Relaxed structures: I4/mmm OsAl2(001) on Fm-3m NaF(100)

1 cell of OsAl2(001) on 1 of NaF(100), with [100] along [011]; the film is strained by +2.1% and +2.1% in the plane and −1.3% along its normal. The learned potential PET-MAD placed the film on the substrate, for up to three pairs of terminations. DFT then relaxed up to 6 Å on each side of the interface, with the rest of the substrate held and the rest of the film rigid, and the same atoms of each slab alone.

The interface (12 Al, 8 F, 8 Na and 6 Os atoms), relaxed in r2SCAN+rVV10:
34
Lattice="3.2144 0 0 0 3.2144 0 0 0 56" pbc="T T F"
Na 1.608 1.604 7.518
F 0.002 3.213 7.482
Na 0.006 0.003 9.793
F 1.615 1.611 9.799
F 0 0 12.087
Na 1.607 1.607 12.087
Na 0 0 14.36
F 1.607 1.607 14.36
F 0 0 16.633
Na 1.607 1.607 16.633
Na 3.211 0.002 18.918
F 1.604 1.609 18.941
F 3.208 0.004 21.244
Na 1.601 1.612 21.214
Na 3.204 0.007 23.538
F 1.596 1.615 23.544
Al 1.594 1.615 25.625
Os 3.201 0.008 26.878
Al 1.593 1.615 28.244
Al 3.201 0.009 29.666
Os 1.593 1.616 30.996
Al 3.201 0.009 32.325
Al 1.593 1.616 33.756
Os 3.201 0.009 35.086
Al 1.593 1.616 36.415
Al 3.201 0.009 37.846
Os 1.593 1.616 39.176
Al 3.201 0.009 40.505
Al 1.593 1.616 41.936
Os 3.201 0.009 43.266
Al 1.594 1.617 44.565
Al 3.203 0.01 45.998
Os 1.596 1.616 47.316
Al 3.203 0.01 48.59

The strained slab of I4/mmm OsAl2(001) alone (12 Al and 6 Os atoms), relaxed in r2SCAN+rVV10:
18
Lattice="3.2144 0 0 0 3.2144 0 0 0 36" pbc="T T F"
Al 1.586 1.617 6.497
Os 3.193 0.01 7.813
Al 1.586 1.617 9.12
Al 3.192 0.01 10.539
Os 1.585 1.617 11.865
Al 3.192 0.01 13.194
Al 1.585 1.617 14.625
Os 3.192 0.01 15.955
Al 1.585 1.617 17.284
Al 3.192 0.01 18.715
Os 1.585 1.617 20.045
Al 3.192 0.01 21.374
Al 1.585 1.617 22.805
Os 3.192 0.01 24.136
Al 1.586 1.618 25.434
Al 3.194 0.011 26.867
Os 1.588 1.617 28.186
Al 3.195 0.011 29.459
